Relaxed surfaces of Li2SeO3 (C2/m)

Miller indices refer to the conventional cell with roughly a = 5.2 Å, b = 9.3 Å, c = 7.7 Å, beta = 94.5°. A slab's termination, or an adsorbate's site, needn't be the most stable one. Unless it was free, the lattice is the bulk crystal's, which may come from another functional.

A (001) slab (8 Li, 12 O and 4 Se atoms), relaxed in r2SCAN+rVV10:
24
Lattice="5.1505 0 0 2.5752 4.624 0 0 0 25.0307" pbc="T T F"
Se 0.854 0 7.093
O 2.507 0 7.409
O 5.428 1.327 8.006
O 2.852 3.297 8.006
Li 3.465 1.458 8.142
Li 6.04 3.166 8.142
Li 5.412 1.458 10.014
Li 2.837 3.166 10.014
O 3.449 1.329 10.152
O 6.025 3.295 10.152
O 1.22 0 10.752
Se 2.875 0 11.068
Se 0.118 0 13.962
O 1.773 0 14.278
O 4.694 1.329 14.879
O 2.119 3.295 14.879
Li 2.731 1.458 15.017
Li 5.307 3.166 15.017
Li 4.679 1.458 16.888
Li 2.103 3.166 16.888
O 2.716 1.327 17.024
O 5.291 3.297 17.024
O 0.487 0 17.622
Se 2.139 0 17.938

A (001) slab (12 Li, 18 O and 6 Se atoms), relaxed in r2SCAN+rVV10 with the first 12 atoms held:
36
Lattice="5.1505 0 0 2.5752 4.624 0 0 0 31.9397" pbc="T T F"
Se 0.122 0 13.939
O 1.806 0 14.23
O 4.702 1.34 14.885
O 2.127 3.284 14.885
Li 2.738 1.452 15.029
Li 5.313 3.172 15.029
Li 4.687 1.452 16.911
Li 2.112 3.172 16.911
O 2.722 1.34 17.054
O 5.298 3.284 17.054
O 0.468 0 17.71
Se 2.152 0 18.001
Se 0.855 0 7.092
O 2.508 0 7.41
O 5.428 1.327 8.006
O 2.853 3.297 8.006
Li 3.466 1.457 8.143
Li 6.041 3.166 8.143
Li 5.414 1.458 10.013
Li 2.838 3.166 10.013
O 3.451 1.329 10.151
O 6.026 3.295 10.151
O 1.222 0 10.752
Se 2.877 0 11.068
Se 4.548 0 20.871
O 1.053 0 21.187
O 3.974 1.329 21.789
O 6.549 3.295 21.789
Li 2.011 1.458 21.927
Li 4.586 3.166 21.927
Li 3.958 1.457 23.797
Li 6.534 3.166 23.797
O 1.996 1.327 23.934
O 4.572 3.297 23.934
O 4.917 0 24.53
Se 1.419 0 24.847
